Relaxed surfaces of Co23B6 (Fm-3m)

Miller indices refer to the conventional cell with roughly a = 10.4 Å. A slab's termination, or an adsorbate's site, needn't be the most stable one. Unless it was free, the lattice is the bulk crystal's, which may come from another functional.

A (111) slab (12 B and 46 Co atoms, net moment 62.6 μB), relaxed in RPBE:
58
Lattice="7.4224 0 0 -3.7112 6.428 0 0 0 24.6929" pbc="T T F"
Co -1.845 3.22 7.108
Co 1.845 3.22 7.108
Co 0 6.415 7.108
Co 1.279 0.738 7.325
Co 6.143 0.738 7.325
Co 3.711 4.951 7.325
B 0 2.354 7.555
B -1.672 5.251 7.555
B 1.672 5.251 7.555
Co 3.711 2.143 7.957
Co 0 4.285 8.303
Co 0 0 9.285
Co -1.247 2.17 9.306
Co 1.247 2.17 9.306
Co -2.456 4.263 9.306
Co 2.456 4.263 9.306
Co -1.208 6.423 9.306
Co 1.208 6.423 9.306
Co 3.711 2.143 10.268
Co 0 4.285 10.735
B 2.048 1.183 10.995
B 5.374 1.183 10.995
B 3.711 4.063 10.995
Co 0 1.45 11.364
Co -2.456 5.703 11.364
Co 2.456 5.703 11.364
Co 3.711 0.073 11.623
Co 1.918 3.178 11.623
Co 5.504 3.178 11.623
Co 1.918 1.108 13.07
Co 5.504 1.108 13.07
Co 3.711 4.213 13.07
Co 0 2.836 13.329
Co -1.255 5.01 13.329
Co 1.255 5.01 13.329
B 3.711 0.222 13.697
B 2.048 3.103 13.697
B 5.374 3.103 13.697
Co 0 0 13.958
Co 3.711 2.143 14.425
Co 2.456 0.023 15.387
Co 4.966 0.023 15.387
Co 1.247 2.116 15.387
Co 6.175 2.116 15.387
Co 0 4.285 15.407
Co 2.503 4.29 15.387
Co 4.92 4.29 15.387
Co 0 0 16.39
Co 3.711 2.143 16.735
B 0 1.931 17.138
B -2.039 5.462 17.138
B 2.039 5.462 17.138
Co -1.279 3.547 17.368
Co 1.279 3.547 17.368
Co 0 5.762 17.368
Co 1.845 1.065 17.585
Co 5.578 1.065 17.585
Co 3.711 4.298 17.585

A (111) slab with N added as an adsorbate (12 B, 46 Co and 1 N atoms, net moment 61 μB), relaxed in RPBE with the first 39 atoms held:
59
Lattice="7.4224 0 0 -3.7112 6.428 0 0 0 24.6929" pbc="T T F"
Co -1.845 3.22 5.858
Co 1.845 3.22 5.858
Co 0 6.415 5.858
Co 1.279 0.738 6.075
Co 6.143 0.738 6.075
Co 3.711 4.951 6.075
B 0 2.354 6.305
B -1.672 5.251 6.305
B 1.672 5.251 6.305
Co 3.711 2.143 6.707
Co 0 4.285 7.053
Co 0 0 8.035
Co -1.247 2.17 8.056
Co 1.247 2.17 8.056
Co -2.456 4.263 8.056
Co 2.456 4.263 8.056
Co -1.208 6.423 8.056
Co 1.208 6.423 8.056
Co 3.711 2.143 9.018
Co 0 4.285 9.485
B 2.048 1.183 9.745
B 5.374 1.183 9.745
B 3.711 4.063 9.745
Co 0 1.45 10.114
Co -2.456 5.703 10.114
Co 2.456 5.703 10.114
Co 3.711 0.073 10.373
Co 1.918 3.178 10.373
Co 5.504 3.178 10.373
Co 1.918 1.108 11.82
Co 5.504 1.108 11.82
Co 3.711 4.213 11.82
Co 0 2.836 12.079
Co -1.255 5.01 12.079
Co 1.255 5.01 12.079
B 3.711 0.222 12.447
B 2.048 3.103 12.447
B 5.374 3.103 12.447
Co 0 0 12.708
Co 3.711 2.15 13.192
Co 2.447 0.016 14.099
Co 4.975 0.016 14.099
Co 2.507 4.293 14.139
Co 4.916 4.293 14.139
Co 1.25 2.112 14.16
Co 6.172 2.112 14.16
Co 0 4.283 14.185
Co 0 0.035 15.116
Co 3.711 2.346 15.505
B -2.015 5.485 15.839
B 2.015 5.485 15.839
B 0 1.893 15.944
Co -1.274 3.543 16.129
Co 1.274 3.543 16.129
Co 0 5.74 16.209
Co 1.907 1.027 16.37
Co 5.516 1.027 16.37
Co 3.711 4.446 16.392
N 3.711 1.043 16.826

A (111) slab with O added as an adsorbate (12 B, 46 Co and 1 O atoms, net moment 62.4 μB), relaxed in RPBE with the first 39 atoms held:
59
Lattice="7.4224 0 0 -3.7112 6.428 0 0 0 24.6929" pbc="T T F"
Co -1.845 3.22 5.858
Co 1.845 3.22 5.858
Co 0 6.415 5.858
Co 1.279 0.738 6.075
Co 6.143 0.738 6.075
Co 3.711 4.951 6.075
B 0 2.354 6.305
B -1.672 5.251 6.305
B 1.672 5.251 6.305
Co 3.711 2.143 6.707
Co 0 4.285 7.053
Co 0 0 8.035
Co -1.247 2.17 8.056
Co 1.247 2.17 8.056
Co -2.456 4.263 8.056
Co 2.456 4.263 8.056
Co -1.208 6.423 8.056
Co 1.208 6.423 8.056
Co 3.711 2.143 9.018
Co 0 4.285 9.485
B 2.048 1.183 9.745
B 5.374 1.183 9.745
B 3.711 4.063 9.745
Co 0 1.45 10.114
Co -2.456 5.703 10.114
Co 2.456 5.703 10.114
Co 3.711 0.073 10.373
Co 1.918 3.178 10.373
Co 5.504 3.178 10.373
Co 1.918 1.108 11.82
Co 5.504 1.108 11.82
Co 3.711 4.213 11.82
Co 0 2.836 12.079
Co -1.255 5.01 12.079
Co 1.255 5.01 12.079
B 3.711 0.222 12.447
B 2.048 3.103 12.447
B 5.374 3.103 12.447
Co 0 0 12.708
Co 3.711 2.149 13.196
Co 2.449 0.023 14.111
Co 4.974 0.023 14.111
Co 2.507 4.286 14.135
Co 4.915 4.286 14.135
Co 1.25 2.115 14.156
Co 6.172 2.115 14.156
Co 0 4.299 14.189
Co 0 0.027 15.11
Co 3.711 2.311 15.514
B -2.018 5.468 15.822
B 2.018 5.468 15.822
B 0 1.877 15.952
Co -1.278 3.539 16.121
Co 1.278 3.539 16.121
Co 0 5.731 16.225
Co 1.866 1.032 16.363
Co 5.557 1.032 16.363
Co 3.711 4.423 16.379
O 3.711 1.052 17.037
